Relaxed crystal structures

Gd3Co4Ge4 (I-43m), relaxed in r2SCAN:
{"group": "I-43m", "cell": {"a": 7.259}, "sites": [["Gd", "6b", 0, 0.5, 0.5], ["Co", "8c", 0.1287, 0.1287, 0.1287], ["Ge", "8c", 0.3097, 0.3097, 0.3097]]}

Gd3Co4Ge4 (Immm), relaxed in r2SCAN:
{"group": "Immm", "cell": {"a": 13.692, "b": 6.667, "c": 4.195}, "sites": [["Gd", "2d", 0.5, 0, 0.5], ["Gd", "4e", 0.1283, 0, 0], ["Co", "8n", 0.3252, 0.1779, 0], ["Ge", "4f", 0.2203, 0.5, 0], ["Ge", "4h", 0, 0.1918, 0.5]]}

Gd3Co2Ge7 (Cmmm), relaxed in r2SCAN:
{"group": "Cmmm", "cell": {"a": 4.173, "b": 25.149, "c": 4.196}, "sites": [["Gd", "2a", 0, 0, 0], ["Gd", "4j", 0, 0.3154, 0.5], ["Co", "4i", 0, 0.1285, 0], ["Ge", "2c", 0.5, 0, 0.5], ["Ge", "4i", 0, 0.2198, 0], ["Ge", "4i", 0, 0.4103, 0], ["Ge", "4j", 0, 0.0894, 0.5]]}
